Relaxed structures from a DFT study of the gas-phase reaction HfCpCl3 + Si(OH)(CH3)(OSiH3)2 → Hf(OSi(CH3)(OSiH3)2)CpCl2 + HCl; second reactant: a molecular model of a silanol beside a methyl, surface modeled: a low-k organosilicate

They can include metastable forms and fragments. Learned potentials proposed many of the starting structures.

The reactants' complex (6 C, 3 Cl, 15 H, 1 Hf, 3 O and 3 Si atoms, singlet), relaxed in ωB97X-D3(BJ):
31
pbc="F F F"
Hf 1.907 -0.152 -0.318
C 1.374 0.717 -2.574
H 1.134 1.777 -2.657
C 2.676 0.157 -2.639
H 3.605 0.709 -2.775
C 2.559 -1.243 -2.441
H 3.383 -1.954 -2.405
C 1.188 -1.546 -2.245
H 0.772 -2.529 -2.03
C 0.456 -0.334 -2.327
H -0.618 -0.227 -2.179
Cl 0.638 -1.782 0.943
Cl 2.751 2.096 0.159
Cl 3.952 -1.085 0.436
C -2.33 2.483 0.803
H -1.816 3.267 1.381
H -2.398 2.806 -0.247
H -3.353 2.393 1.2
Si -1.462 0.865 0.949
O 0.11 1.097 0.365
H 0.505 1.977 0.482
O -2.135 -0.243 -0.01
Si -2.568 -1.836 -0.039
H -1.754 -2.541 -1.056
H -2.417 -2.457 1.295
H -3.994 -1.883 -0.451
O -1.394 0.392 2.487
Si -0.4 -0.134 3.695
H -0.844 0.55 4.935
H -0.528 -1.597 3.865
H 1.001 0.255 3.399
